Tetragonal NbPd2Zn from first principles

This crystal was modelled from VPd2Cu (I4/mmm; itself a constructed crystal) by replacing Cu by Zn, then replacing V by Nb.

The DFT code relaxed the cell in PBEsol, with the DFT code's soft PAW datasets, plane waves to 420 eV, Gaussian smearing of 0.1 eV. A copy was also relaxed with the hybrid HSE06 and the machine-learned potential MACE-MPA-0.

Computing times, on virtual CPUs of a shared AMD EPYC server
Method | k-points | One run
PBEsol | 9×9×7 | 56 s on 1 CPU
r2SCAN | 9×9×7 | 48 s on 1 CPU
HSE06 | 7×7×6 | 62 s on 6 CPUs
MACE-MPA-0 | n/a | under 1 s on 1 CPU
One run is the wall time to compute the 8-atom cell from scratch, at fixed geometry with those k-points, plus any analysis of its bands, orbitals and charges, which differs between methods.

HSE06 tends to make a metal's bands too wide and its moments too large, so a GGA is often nearer to measurement. The density of states is a broadened average over interpolated bands, and can be 20% or more from the value at the Fermi level itself.

Property | Method and value
Formation energy (eV/atom) | PBEsol gives −0.350, HSE06 gives −0.412, MACE-MPA-0 gives −0.351
Volume per atom (Å³) | PBEsol gives 14.83, HSE06 gives 15.09, MACE-MPA-0 gives 15.56
Bulk modulus (GPa) | PBEsol gives 195, MACE-MPA-0 gives 155
Density of states within 0.4 eV of E_F (states/eV per atom) | PBEsol gives 0.80, HSE06 gives 0.60
Shear modulus (GPa) | PBEsol gives 50, MACE-MPA-0 gives 52

It has no band gap in PBEsol, and the states at the Fermi level are mainly Nb d and Pd d. It has none in HSE06 either.

At 0 K, PBEsol finds no imaginary vibration at the zone centre.

The crystal is tetragonal (I4/mmm). Its 8-atom cell in JSON:
{"lattice_angstrom": [[-1.9571, 1.9571, 3.8707], [1.9571, -1.9571, 3.8707], [3.9142, 3.9142, 0.0]], "species": ["Nb", "Nb", "Zn", "Zn", "Pd", "Pd", "Pd", "Pd"], "fractional": [[0.0, 0.0, 0.0], [0.5, 0.5, 0.5], [0.5, 0.5, 0.0], [0.0, 0.0, 0.5], [0.5, 0.0, 0.25], [0.0, 0.5, 0.25], [0.0, 0.5, 0.75], [0.5, 0.0, 0.75]]}